Relaxed point defects in MgSiAs2 (I-42d)

Each is one defect in a periodic cell, named by the atoms that it adds and removes. Nearby atoms may have rearranged, and its site needn't be the most stable one. Unless it was free, the lattice is the bulk crystal's, which may come from another functional.

Al in place of one Mg atom (AlAs24Mg11Si12, atomic moments summing to 0.2 μB), relaxed in HSE06:
48
Lattice="-8.8759 2.9586 -5.3446 -2.9586 8.8759 5.3446 2.9586 8.8759 -5.3446" pbc="T T T"
Mg -5.891 8.886 -8.005
Si -2.995 11.808 -8.013
Mg -5.947 14.796 -8.037
As -7.409 7.175 -6.704
As -7.382 13.117 -6.651
As -4.44 10.558 -6.631
Si -5.967 5.873 -5.388
Mg -2.98 14.797 -5.354
Mg -2.976 8.847 -5.293
Si -5.925 11.838 -5.326
Mg -8.858 14.826 -5.341
As -7.274 4.36 -4.054
As -4.721 7.34 -4.016
As 1.346 7.467 -4.045
As -7.194 10.341 -4.004
As -1.247 10.368 -4.008
As -4.667 13.322 -3.989
As -7.159 16.287 -3.984
Mg -2.977 5.907 -2.695
Si -5.943 8.848 -2.677
Si 0.038 8.922 -2.685
Mg -8.898 11.842 -2.695
Mg -2.958 11.84 -2.685
Si -5.918 14.797 -2.652
Mg -2.942 17.734 -2.668
As -4.481 4.245 -1.353
As -1.46 7.605 -1.4
As -4.447 10.134 -1.369
As -1.436 1.645 -1.268
As -7.413 7.592 -1.338
As -10.398 10.203 -1.266
As -7.406 13.507 -1.341
As -1.471 13.538 -1.349
As -4.435 16.064 -1.304
Si -2.95 8.869 -0.061
Si -2.98 2.99 -0.014
Mg -0.016 5.914 -0.018
Si -8.858 8.876 0.006
Mg -5.9 11.841 0.002
Si -2.921 14.805 -0.016
As -4.217 7.411 1.295
As -1.69 10.351 1.278
As -1.72 4.471 1.353
As -7.606 10.356 1.362
As -4.178 13.321 1.358
Si -2.984 5.965 2.674
Si -2.934 11.785 2.665
Al -2.969 8.876 5.275

Al in place of one Mg atom (AlAs24Mg11Si12, charge -1), relaxed in HSE06:
48
Lattice="-8.8759 2.9586 -5.3446 -2.9586 8.8759 5.3446 2.9586 8.8759 -5.3446" pbc="T T T"
Mg -5.877 8.9 -8.039
Si -3.013 11.828 -8.028
As -7.402 7.177 -6.743
As -4.445 10.565 -6.635
As -7.384 13.123 -6.646
Si -5.982 5.867 -5.408
Mg -2.958 8.867 -5.314
Si -5.936 11.833 -5.323
Mg -8.853 14.831 -5.329
Mg -2.981 14.795 -5.289
As -7.294 4.355 -4.08
As -4.717 7.35 -4.066
As 1.353 7.485 -4.06
As -7.212 10.332 -3.999
As -1.245 10.402 -4.017
As -4.674 13.302 -3.968
As -7.13 16.279 -3.977
Mg -8.909 5.909 -2.715
Mg -3 5.918 -2.713
Si -5.943 8.821 -2.692
Si 0.049 8.943 -2.711
Mg -8.937 11.825 -2.687
Mg -2.95 11.836 -2.662
Si -5.921 14.784 -2.638
Mg -2.898 17.741 -2.615
As -4.538 4.299 -1.358
As -1.461 7.612 -1.428
As -4.46 10.123 -1.378
As -7.367 7.533 -1.336
As -7.418 13.486 -1.343
As -1.464 13.549 -1.335
As -4.428 16.051 -1.298
As -1.437 1.677 -1.217
As -10.369 10.181 -1.205
Si -2.96 8.856 -0.074
Si -3.004 3.057 -0.037
Mg -0.021 5.908 -0.046
Si -8.79 8.834 0.004
Mg -5.916 11.818 0.01
Si -2.923 14.801 0.003
As -4.206 7.42 1.319
As -1.701 10.347 1.261
As -1.724 4.495 1.372
As -7.585 10.331 1.41
As -4.196 13.311 1.366
Si -2.963 5.991 2.707
Si -2.949 11.766 2.667
Al -2.973 8.872 5.206

In in place of one Mg atom (As24InMg11Si12, charge -1), relaxed in r2SCAN:
48
Lattice="-8.8759 2.9586 -5.3446 -2.9586 8.8759 5.3446 2.9586 8.8759 -5.3446" pbc="T T T"
Mg -5.789 8.872 -7.945
As -7.353 7.203 -6.715
As -4.392 10.605 -6.635
As -7.368 13.15 -6.614
Si -5.974 5.853 -5.365
Mg -2.944 8.906 -5.281
Si -5.893 11.851 -5.307
Mg -8.868 14.826 -5.273
Mg -2.926 14.8 -5.274
As -7.304 4.295 -4.17
As -4.685 7.37 -4.056
As -7.19 10.357 -4.018
As -1.234 10.425 -3.991
As -7.112 16.279 -3.988
As -4.61 13.312 -3.936
As 1.208 7.301 -3.739
Mg -8.865 5.871 -2.773
Si -5.947 2.971 -2.734
Mg -2.96 5.951 -2.696
Si -5.922 8.845 -2.698
Mg -8.859 11.88 -2.714
Si 0.019 8.95 -2.621
Mg -2.909 11.866 -2.582
Si -5.877 14.807 -2.626
As -4.514 4.308 -1.387
As -7.327 7.51 -1.358
As -4.466 10.139 -1.352
As -1.53 1.91 -1.315
As -1.503 7.673 -1.345
As -10.128 10.069 -1.346
As -7.388 13.531 -1.337
As -1.418 13.608 -1.272
As -4.413 16.114 -1.289
In -0.431 17.344 -0.441
Mg 0.016 5.959 -0.091
Si -3.017 3.117 -0.014
Si -8.73 8.808 0
Si -3.018 8.879 0.004
Mg -5.948 11.809 -0.015
Si -2.955 14.83 0.044
As -1.673 4.504 1.329
As -1.738 10.375 1.341
As -4.257 13.316 1.29
As -4.207 7.429 1.394
As -7.545 10.319 1.391
Si -2.971 11.917 2.649
Si -2.882 5.968 2.703
Mg -5.815 8.917 2.786

In in place of one Mg atom (As24InMg11Si12, atomic moments summing to 0.3 μB), relaxed in r2SCAN:
48
Lattice="-8.8759 2.9586 -5.3446 -2.9586 8.8759 5.3446 2.9586 8.8759 -5.3446" pbc="T T T"
Mg -5.877 8.846 -7.968
Si -2.974 11.813 -8.012
Mg -5.96 14.821 -7.987
As -7.416 7.169 -6.674
As -7.4 13.104 -6.651
As -4.43 10.565 -6.647
Si -5.939 5.897 -5.361
Mg -2.965 8.868 -5.31
Si -5.918 11.838 -5.333
Mg -8.877 14.809 -5.339
Mg -2.974 14.787 -5.344
As -7.223 4.454 -3.958
As -4.671 7.366 -4.011
As -7.192 10.35 -4.017
As -1.255 10.367 -4.012
As -4.648 13.311 -3.989
As -7.174 16.278 -4.006
As 1.286 7.361 -3.945
Mg -2.967 5.912 -2.679
Si -5.93 8.861 -2.691
Si 0.01 8.904 -2.673
Mg -2.952 11.835 -2.674
Mg -8.859 11.857 -2.71
Si -5.916 14.793 -2.674
Mg -2.982 17.735 -2.696
As -1.533 1.737 -1.372
As -1.482 7.619 -1.361
As -10.295 10.1 -1.377
As -4.451 10.139 -1.357
As -4.478 4.246 -1.342
As -7.377 7.591 -1.333
As -7.398 13.524 -1.335
As -1.467 13.539 -1.339
As -4.449 16.07 -1.317
Si -2.992 2.999 -0.01
Mg -0.01 5.929 -0.023
Si -8.836 8.853 0.001
Si -2.974 8.876 -0.027
Mg -5.912 11.835 -0.016
Si -2.954 14.794 -0.02
As -1.694 4.451 1.327
As -4.236 7.407 1.323
As -1.693 10.349 1.311
As -7.607 10.362 1.333
As -4.22 13.321 1.332
Si -2.978 5.919 2.637
Si -2.945 11.835 2.638
In -2.971 8.86 5.259

In in place of one Mg atom (As48InMg23Si24, charge +1), relaxed in r2SCAN:
96
Lattice="-5.9172 5.9172 -10.6891 -8.8759 -8.8759 -5.3446 -8.8759 8.8759 5.3446" pbc="T T T"
As -13.107 -1.445 -14.642
Mg -14.823 0.037 -13.306
As -13.321 -4.224 -12.008
As -19.254 1.709 -12.031
As -13.301 1.7 -12.004
Mg -11.828 0.008 -10.664
Si -14.796 2.962 -10.684
Si -8.877 2.961 -10.721
Mg -17.741 5.92 -10.683
Mg -11.846 5.912 -10.684
As -10.146 -4.446 -9.351
As -16.057 1.479 -9.356
As -19.454 4.448 -9.354
As -10.137 7.387 -9.354
As -13.53 -1.478 -9.344
As -10.119 1.504 -9.348
As -13.536 4.438 -9.347
As -7.612 4.406 -9.295
As -16.053 7.404 -9.35
Mg -11.832 -2.956 -8.015
Si -14.793 0.004 -8.014
Si -8.872 0 -8.018
Mg -5.892 2.923 -7.965
Mg -17.749 2.959 -8.021
Mg -11.837 2.964 -8.019
Si -20.711 5.896 -7.991
Si -14.794 5.921 -8.015
Si -8.88 5.944 -7.986
Mg -17.75 8.867 -8.015
Mg -11.842 8.873 -8.017
As -10.387 -7.189 -6.739
As -16.267 -1.269 -6.685
As -10.353 -1.263 -6.689
As -13.311 1.268 -6.688
As -7.411 1.259 -6.668
As -10.348 4.646 -6.676
As -16.277 4.655 -6.686
As -19.242 7.186 -6.674
As -13.309 7.178 -6.685
As -7.396 7.19 -6.659
As -16.261 10.572 -6.682
Si -11.833 0.002 -5.357
Mg -14.789 2.963 -5.362
Si -11.831 -5.918 -5.319
Mg -8.882 -2.951 -5.345
Si -5.924 -0.007 -5.347
Mg -8.88 2.955 -5.323
Si -17.757 5.91 -5.347
Si -11.834 5.916 -5.344
Si -5.92 5.919 -5.325
Mg -14.794 8.86 -5.35
Mg -8.893 8.89 -5.333
Si -11.841 11.834 -5.32
As -10.569 -4.433 -3.999
As -13.091 -1.492 -4.031
As -7.187 -1.48 -4.007
As -16.488 1.47 -4.029
As -10.577 1.47 -4.003
As -4.668 1.483 -4.019
As -13.1 4.433 -4.013
As -7.182 4.438 -3.995
As -16.496 7.392 -4.014
As -10.577 7.397 -4.009
As -13.112 10.349 -4.011
Si -5.927 -2.961 -2.674
Si -11.838 -2.948 -2.664
Mg -14.755 0.028 -2.727
Mg -8.877 0.002 -2.667
Mg -2.994 -0.031 -2.726
Si -17.726 2.959 -2.697
Si -11.834 2.959 -2.676
Si -5.921 2.952 -2.665
Mg -14.795 5.915 -2.685
Mg -8.882 5.921 -2.672
Si -11.84 8.871 -2.671
As -10.355 -1.691 -1.334
As -4.445 -1.688 -1.344
As -13.309 1.685 -1.336
As -7.396 1.694 -1.326
As -16.283 4.222 -1.338
As -10.359 4.224 -1.341
As -4.412 4.201 -1.347
As -13.321 7.606 -1.338
As -10.36 10.144 -1.349
In -0.002 -0.002 0
Si -14.796 2.956 -0.029
Si -8.881 2.964 -0.004
Mg -11.853 5.898 -0.009
Mg -5.906 5.906 -0.022
Si -8.879 8.874 -0.025
Mg -11.835 11.824 0.001
As -13.549 4.412 1.346
As -7.608 4.444 1.331
As -10.147 7.397 1.311
Si -8.9 5.917 2.645
As -7.365 7.189 3.948

In in place of one Mg atom (As24InMg11Si12, charge +1), loosely relaxed in HSE06:
48
Lattice="-8.8759 2.9586 -5.3446 -2.9586 8.8759 5.3446 2.9586 8.8759 -5.3446" pbc="T T T"
Mg -5.895 8.84 -7.975
Si -2.962 11.8 -7.985
Mg -5.957 14.828 -7.986
As -7.416 7.169 -6.662
As -4.44 10.55 -6.656
As -7.391 13.105 -6.663
Si -5.922 5.909 -5.365
Mg -2.973 8.856 -5.305
Si -5.912 11.836 -5.346
Si -0.006 11.829 -5.339
Si -5.93 17.761 -5.339
As -4.691 7.372 -3.985
As 1.264 7.366 -3.963
As -7.164 10.345 -4.022
As -1.246 10.342 -4.007
As -4.665 13.323 -4.008
As -7.176 16.274 -4.006
As -7.181 4.457 -3.949
Mg -2.958 5.911 -2.684
Si -5.927 8.88 -2.663
Si 0.005 8.894 -2.651
Mg -2.961 11.837 -2.694
Mg -8.843 11.865 -2.733
Si -5.918 14.796 -2.667
Mg -3 17.719 -2.737
As -1.515 1.68 -1.397
As -1.481 7.608 -1.354
As -10.338 10.158 -1.394
As -4.429 4.214 -1.338
As -7.418 7.631 -1.332
As -4.437 10.151 -1.347
As -7.399 13.524 -1.34
As -1.479 13.53 -1.349
As -4.446 16.072 -1.327
In -0.003 0.004 0
Mg -5.931 5.915 -0.016
Mg -0.008 5.929 -0.001
Si -2.96 8.88 -0.034
Mg -5.905 11.848 -0.007
Mg -0.001 11.847 -0.003
Si -2.958 14.792 -0.035
As -1.709 4.45 1.328
As -4.22 7.4 1.301
As -7.633 10.38 1.317
As -1.699 10.354 1.31
As -4.196 13.321 1.337
Si -2.994 5.921 2.645
Si -2.934 11.827 2.651

In in place of one Mg atom (As24InMg11Si12, atomic moments summing to 0.2 μB), relaxed in HSE06:
48
Lattice="-8.8759 2.9586 -5.3446 -2.9586 8.8759 5.3446 2.9586 8.8759 -5.3446" pbc="T T T"
Mg -5.877 8.851 -7.978
Si -2.977 11.817 -8.01
Mg -5.959 14.818 -7.993
As -7.414 7.172 -6.68
As -4.432 10.568 -6.649
As -7.397 13.103 -6.649
Si -5.941 5.896 -5.371
Mg -2.966 8.868 -5.311
Si -5.917 11.836 -5.333
Mg -8.876 14.806 -5.332
Mg -2.972 14.788 -5.339
As -7.215 4.454 -3.965
As -4.685 7.367 -4.02
As 1.277 7.37 -3.952
As -7.183 10.346 -4.015
As -1.252 10.367 -4.011
As -4.657 13.311 -3.989
As -7.163 16.274 -4.002
Mg -2.972 5.915 -2.686
Si -5.929 8.858 -2.686
Si 0.012 8.908 -2.671
Mg -2.955 11.835 -2.674
Mg -8.861 11.855 -2.716
Si -5.915 14.791 -2.667
Mg -2.98 17.733 -2.697
As -1.533 1.738 -1.373
As -1.48 7.619 -1.367
As -10.293 10.101 -1.371
As -4.45 10.134 -1.355
As -4.475 4.244 -1.342
As -7.378 7.591 -1.332
As -7.399 13.522 -1.338
As -1.468 13.537 -1.336
As -4.448 16.065 -1.315
Si -2.989 2.998 -0.009
Mg -0.01 5.93 -0.021
Si -8.836 8.851 0.004
Si -2.971 8.872 -0.033
Mg -5.911 11.835 -0.012
Si -2.952 14.796 -0.021
As -1.704 4.456 1.331
As -4.223 7.407 1.326
As -1.705 10.347 1.31
As -7.612 10.363 1.338
As -4.212 13.324 1.334
Si -2.977 5.923 2.649
Si -2.945 11.835 2.642
In -2.972 8.863 5.258

In in place of one Mg atom (As24InMg11Si12, charge -1), relaxed in HSE06:
48
Lattice="-8.8759 2.9586 -5.3446 -2.9586 8.8759 5.3446 2.9586 8.8759 -5.3446" pbc="T T T"
Mg -5.796 8.873 -7.945
As -7.35 7.2 -6.706
As -4.389 10.611 -6.642
As -7.366 13.153 -6.616
Si -5.975 5.852 -5.351
Mg -2.942 8.91 -5.284
Si -5.895 11.847 -5.316
Mg -8.871 14.825 -5.27
Mg -2.925 14.801 -5.276
As -7.31 4.28 -4.193
As -4.687 7.374 -4.053
As -7.18 10.36 -4.011
As -1.223 10.423 -3.99
As -7.104 16.276 -3.985
As -4.624 13.312 -3.947
As 1.201 7.305 -3.748
Mg -8.854 5.865 -2.781
Si -5.954 2.985 -2.739
Mg -2.96 5.95 -2.692
Si -5.919 8.848 -2.691
Mg -8.856 11.885 -2.709
Si 0.02 8.949 -2.615
Mg -2.911 11.869 -2.593
Si -5.88 14.801 -2.623
As -4.513 4.3 -1.383
As -7.328 7.512 -1.359
As -4.463 10.145 -1.351
As -1.533 1.91 -1.318
As -1.499 7.674 -1.341
As -10.123 10.073 -1.341
As -7.388 13.537 -1.324
As -1.422 13.609 -1.273
As -4.416 16.113 -1.298
In -0.461 17.321 -0.475
Mg 0.019 5.959 -0.081
Si -3.012 3.118 -0.009
Si -8.728 8.807 0.003
Si -3.017 8.877 -0.001
Mg -5.942 11.814 -0.001
Si -2.956 14.836 0.035
As -1.675 4.503 1.337
As -1.749 10.371 1.341
As -4.239 13.321 1.299
As -4.194 7.426 1.395
As -7.562 10.326 1.393
Si -2.88 5.969 2.713
Si -2.964 11.913 2.658
Mg -5.819 8.913 2.771

Te in place of one As atom (As23Mg12Si12Te, charge -1), loosely relaxed in r2SCAN:
48
Lattice="-8.8759 2.9586 -5.3446 -2.9586 8.8759 5.3446 2.9586 8.8759 -5.3446" pbc="T T T"
Mg -5.918 8.824 -7.99
Si -2.988 11.682 -7.929
As -7.397 13.103 -6.682
As -7.518 7.23 -6.637
As -4.461 10.478 -6.584
Si -5.201 6.902 -6.111
Si -0.017 11.775 -5.35
Si -5.899 11.851 -5.355
Si -5.958 17.713 -5.377
Mg -3.059 8.717 -5.268
Mg -8.869 8.937 -5.281
Mg -8.87 14.781 -5.338
Te -7.071 4.414 -4.141
As -4.557 13.325 -4.101
As 1.244 7.358 -3.984
As -1.294 10.295 -4.022
As -7.162 10.423 -3.96
As -7.161 16.24 -4.024
As -4.72 7.301 -3.797
Mg -8.89 5.926 -2.683
Si -5.874 8.939 -2.656
Si -0.005 8.865 -2.669
Mg -2.959 11.819 -2.692
Si -5.834 14.744 -2.739
Si -0.015 14.761 -2.692
Mg -2.973 17.711 -2.697
Mg -2.914 5.903 -2.619
Mg -8.876 11.901 -2.612
As -1.506 1.653 -1.361
As -4.418 4.145 -1.366
As -7.393 7.646 -1.379
As -10.372 10.131 -1.369
As -7.367 13.625 -1.368
As -1.479 7.634 -1.291
As -4.462 10.221 -1.258
As -1.483 13.505 -1.332
As -4.419 16.044 -1.335
Mg -5.872 5.932 -0.134
Si -2.969 8.912 0.016
Si -2.97 14.775 -0.006
Mg -0.097 17.665 -0.032
Mg -6.008 11.896 0.05
As -1.713 4.413 1.312
As -4.224 7.376 1.307
As -7.645 10.295 1.334
As -4.244 13.309 1.337
As -1.703 10.374 1.37
Si -2.98 11.853 2.691

Te in place of one As atom (As23Mg12Si12Te, atomic moments summing to 0.4 μB), loosely relaxed in r2SCAN:
48
Lattice="-8.8759 2.9586 -5.3446 -2.9586 8.8759 5.3446 2.9586 8.8759 -5.3446" pbc="T T T"
Mg -5.896 8.816 -8.013
Mg -5.963 14.814 -8.004
Si -2.941 11.668 -7.927
As -7.54 7.273 -6.713
As -7.38 13.082 -6.676
As -4.461 10.484 -6.612
Si -5.496 6.574 -5.86
Mg -8.866 14.779 -5.358
Si -5.941 17.724 -5.371
Mg -2.925 8.842 -5.298
Mg -8.902 8.965 -5.287
Si -5.899 11.833 -5.336
Si 0.004 11.804 -5.343
Te -7.075 4.441 -4.1
As -4.565 13.306 -4.071
As 1.264 7.364 -3.986
As -1.249 10.347 -3.984
As -7.184 10.411 -3.965
As -7.164 16.241 -4.032
As -4.594 7.458 -3.882
Si -5.833 14.774 -2.75
Si 0.011 8.86 -2.671
Mg -2.958 11.818 -2.661
Si -0.014 14.771 -2.693
Mg -2.959 17.704 -2.695
Mg -2.94 5.887 -2.636
Si -5.918 8.933 -2.648
Mg -8.901 11.876 -2.634
As -1.509 1.666 -1.365
As -7.396 7.623 -1.362
As -10.368 10.122 -1.359
As -7.357 13.601 -1.415
As -4.426 4.162 -1.346
As -1.501 7.64 -1.328
As -4.474 10.194 -1.272
As -1.477 13.515 -1.334
As -4.421 16.044 -1.334
Mg -5.881 5.925 -0.082
Si -2.973 8.904 0.007
Mg -5.994 11.883 0.039
Si -2.955 14.781 -0.003
Mg -0.09 17.677 -0.05
As -1.696 4.438 1.313
As -4.22 7.379 1.307
As -7.612 10.291 1.329
As -1.695 10.369 1.343
As -4.247 13.317 1.325
Si -3.004 11.82 2.647

Te in place of one As atom (As47Mg24Si24Te, charge +1), relaxed in r2SCAN:
96
Lattice="-5.9172 5.9172 -10.6891 -8.8759 -8.8759 -5.3446 -8.8759 8.8759 5.3446" pbc="T T T"
Te -13.134 -1.478 -14.697
Mg -14.952 0.127 -13.206
As -13.336 -4.286 -11.973
As -19.228 1.684 -12.029
As -13.297 1.71 -11.998
Mg -11.85 -0.009 -10.653
Si -8.892 2.941 -10.689
Si -14.798 2.973 -10.679
Mg -11.842 5.914 -10.68
As -10.14 -4.432 -9.351
As -16.052 1.464 -9.372
As -10.148 1.467 -9.351
As -19.423 4.404 -9.363
As -16.055 7.396 -9.352
As -10.141 7.393 -9.352
As -13.535 -1.491 -9.335
As -13.536 4.441 -9.341
As -7.638 4.406 -9.329
Mg -11.839 -2.966 -8.003
Si -14.798 -0.003 -8.01
Si -8.883 -0.002 -8.01
Mg -17.725 2.932 -8.01
Mg -5.927 2.925 -8.022
Mg -11.841 2.955 -8.019
Si -14.793 5.923 -8.01
Si -8.892 5.911 -8.012
Mg -17.739 8.861 -8.016
Mg -11.841 8.872 -8.02
Si -20.626 5.76 -7.881
As -10.372 -7.16 -6.702
As -16.276 -1.267 -6.679
As -10.363 -1.266 -6.682
As -13.319 1.265 -6.687
As -7.405 1.258 -6.678
As -10.362 4.645 -6.68
As -16.272 4.653 -6.682
As -19.227 7.176 -6.65
As -13.315 7.185 -6.682
As -7.415 7.152 -6.655
As -16.274 10.567 -6.68
Si -11.841 0.004 -5.352
Mg -14.788 2.961 -5.354
Si -11.838 5.918 -5.352
Mg -14.791 8.875 -5.353
Mg -8.889 -2.935 -5.335
Si -5.924 -0.002 -5.346
Mg -2.947 2.912 -5.299
Mg -8.879 2.954 -5.348
Si -17.732 5.911 -5.329
Si -5.926 5.91 -5.312
Mg -8.899 8.861 -5.324
Si -11.84 11.804 -5.344
As -10.598 -4.415 -4.025
As -13.106 -1.469 -4.013
As -7.189 -1.477 -4.011
As -16.487 1.483 -4.021
As -10.569 1.472 -4.016
As -4.676 1.468 -3.994
As -13.096 4.437 -4.02
As -7.191 4.425 -4
As -16.49 7.411 -4.012
As -10.583 7.384 -3.998
As -13.102 10.344 -4.004
Si -11.851 -2.943 -2.67
Si -5.926 -2.935 -2.669
Mg -14.803 0.003 -2.701
Mg -8.878 0.003 -2.67
Mg -2.978 -0.001 -2.682
Si -17.752 2.956 -2.695
Si -11.814 2.969 -2.695
Si -5.928 2.953 -2.659
Mg -8.879 5.915 -2.669
Mg -14.769 5.954 -2.71
Si -11.835 8.87 -2.665
As -13.304 1.7 -1.369
As -16.293 4.282 -1.384
As -10.359 -1.689 -1.339
As -4.439 -1.692 -1.329
As -7.4 1.685 -1.328
As -10.356 4.223 -1.336
As -4.45 4.222 -1.333
As -13.31 7.611 -1.324
As -10.355 10.137 -1.339
Si -14.706 3.113 -0.134
Mg -11.823 0.012 0.004
Si -8.879 2.954 -0.004
Si -2.976 2.959 -0.001
Mg -11.806 5.937 -0.001
Mg -5.924 5.918 0.004
Si -8.877 8.875 -0.005
As -7.616 4.429 1.33
As -13.506 4.465 1.351
As -10.13 7.41 1.354
Si -8.875 5.903 2.664
As -7.378 7.163 3.988
Mg -9.033 8.741 5.198

Te in place of one As atom (As23Mg12Si12Te, charge +1), relaxed in HSE06:
48
Lattice="-8.8759 2.9586 -5.3446 -2.9586 8.8759 5.3446 2.9586 8.8759 -5.3446" pbc="T T T"
Mg -5.9 8.877 -8.084
Si -2.876 11.692 -7.886
Mg -6.06 14.908 -7.866
As -7.417 7.229 -6.727
As -7.405 13.061 -6.652
As -4.454 10.511 -6.639
Si -5.837 6.062 -5.476
Mg -2.918 8.857 -5.308
Si -5.907 11.828 -5.325
Si 0.016 11.828 -5.327
Mg -2.954 14.799 -5.308
Te -7.2 4.433 -4.01
As -4.637 7.407 -3.982
As 1.236 7.379 -4.005
As -7.173 10.354 -4.003
As -1.243 10.36 -3.991
As -4.64 13.304 -4.003
As -7.163 16.251 -4.035
Mg -2.949 5.89 -2.676
Si -5.917 8.889 -2.671
Si -0.006 8.865 -2.67
Mg -8.881 11.841 -2.705
Mg -2.948 11.832 -2.662
Si -5.895 14.794 -2.694
As -1.495 1.722 -1.366
As -10.328 10.127 -1.358
As -7.392 13.541 -1.374
As -4.43 4.216 -1.292
As -7.369 7.623 -1.314
As -1.498 7.614 -1.348
As -4.442 10.144 -1.33
As -1.469 13.533 -1.338
As -4.431 16.054 -1.341
Mg -0.146 17.634 -0.155
Mg -0.001 5.952 -0.006
Si -8.873 8.868 -0.003
Si -2.965 8.877 -0.01
Mg -5.917 11.849 -0.008
Mg -0.013 11.824 0
Si -2.964 14.781 -0.016
As -1.696 4.465 1.317
As -4.208 7.403 1.343
As -7.595 10.343 1.323
As -1.704 10.352 1.326
As -4.221 13.308 1.321
Si -2.961 11.831 2.641
Si -2.959 5.917 2.664
Mg -5.913 8.866 2.659

Te in place of one As atom (As23Mg12Si12Te, atomic moments summing to 0.3 μB), relaxed in HSE06:
48
Lattice="-8.8759 2.9586 -5.3446 -2.9586 8.8759 5.3446 2.9586 8.8759 -5.3446" pbc="T T T"
Mg -5.897 8.828 -8.028
Mg -5.956 14.798 -7.999
Si -2.972 11.685 -7.935
As -7.537 7.272 -6.724
As -7.386 13.072 -6.666
As -4.458 10.475 -6.605
Si -5.489 6.584 -5.877
Mg -8.866 14.783 -5.351
Si -5.937 17.727 -5.368
Mg -2.934 8.827 -5.285
Mg -8.901 8.959 -5.285
Si -5.895 11.83 -5.337
Si 0.002 11.806 -5.344
Te -7.03 4.471 -4.126
As -4.575 13.309 -4.069
As 1.255 7.371 -3.993
As -1.245 10.343 -3.989
As -7.174 10.405 -3.966
As -7.155 16.242 -4.026
As -4.615 7.434 -3.879
Si 0.008 8.861 -2.669
Mg -2.955 11.818 -2.669
Si -5.842 14.77 -2.74
Si -0.005 14.772 -2.688
Mg -2.961 17.717 -2.697
Mg -2.942 5.876 -2.634
Si -5.913 8.93 -2.645
Mg -8.904 11.873 -2.648
As -1.502 1.67 -1.353
As -7.397 7.626 -1.363
As -10.363 10.126 -1.352
As -7.37 13.595 -1.409
As -4.44 4.153 -1.348
As -1.501 7.637 -1.33
As -4.467 10.191 -1.274
As -1.475 13.519 -1.336
As -4.424 16.044 -1.34
Mg -5.882 5.926 -0.077
Si -2.974 8.897 0.005
Mg -5.99 11.881 0.04
Si -2.955 14.785 -0.01
Mg -0.073 17.688 -0.03
As -1.698 4.43 1.32
As -4.214 7.379 1.317
As -7.629 10.308 1.332
As -1.703 10.37 1.335
As -4.237 13.318 1.322
Si -3.006 11.817 2.646

Te in place of one As atom (As23Mg12Si12Te, charge -1), loosely relaxed in HSE06:
48
Lattice="-8.8759 2.9586 -5.3446 -2.9586 8.8759 5.3446 2.9586 8.8759 -5.3446" pbc="T T T"
Mg -5.915 8.819 -7.997
Si -2.997 11.69 -7.931
As -7.392 13.096 -6.677
As -7.516 7.223 -6.642
As -4.467 10.476 -6.587
Si -5.206 6.902 -6.114
Si -0.023 11.77 -5.354
Si -5.956 17.716 -5.379
Mg -3.063 8.717 -5.26
Mg -8.869 8.933 -5.281
Si -5.899 11.845 -5.349
Mg -8.866 14.784 -5.333
Te -7.01 4.452 -4.158
As -4.567 13.331 -4.101
As 1.237 7.364 -3.988
As -1.285 10.29 -4.019
As -7.155 10.414 -3.956
As -7.148 16.24 -4.021
As -4.737 7.289 -3.804
Mg -8.888 5.918 -2.688
Si -5.873 8.933 -2.651
Si -0.004 8.863 -2.662
Mg -2.96 11.815 -2.699
Si -5.84 14.743 -2.727
Si -0.011 14.764 -2.686
Mg -2.98 17.715 -2.7
Mg -2.916 5.901 -2.623
Mg -8.878 11.899 -2.619
As -1.508 1.654 -1.361
As -4.419 4.147 -1.375
As -7.395 7.644 -1.379
As -10.372 10.137 -1.362
As -7.382 13.626 -1.361
As -1.482 7.633 -1.289
As -4.462 10.217 -1.256
As -1.483 13.504 -1.335
As -4.426 16.045 -1.332
Mg -5.867 5.935 -0.133
Si -2.968 8.91 0.016
Mg -6.01 11.896 0.05
Si -2.969 14.776 -0.01
Mg -0.082 17.682 -0.013
As -1.724 4.411 1.309
As -4.217 7.377 1.313
As -7.658 10.305 1.33
As -4.235 13.306 1.336
As -1.708 10.377 1.365
Si -2.983 11.845 2.693
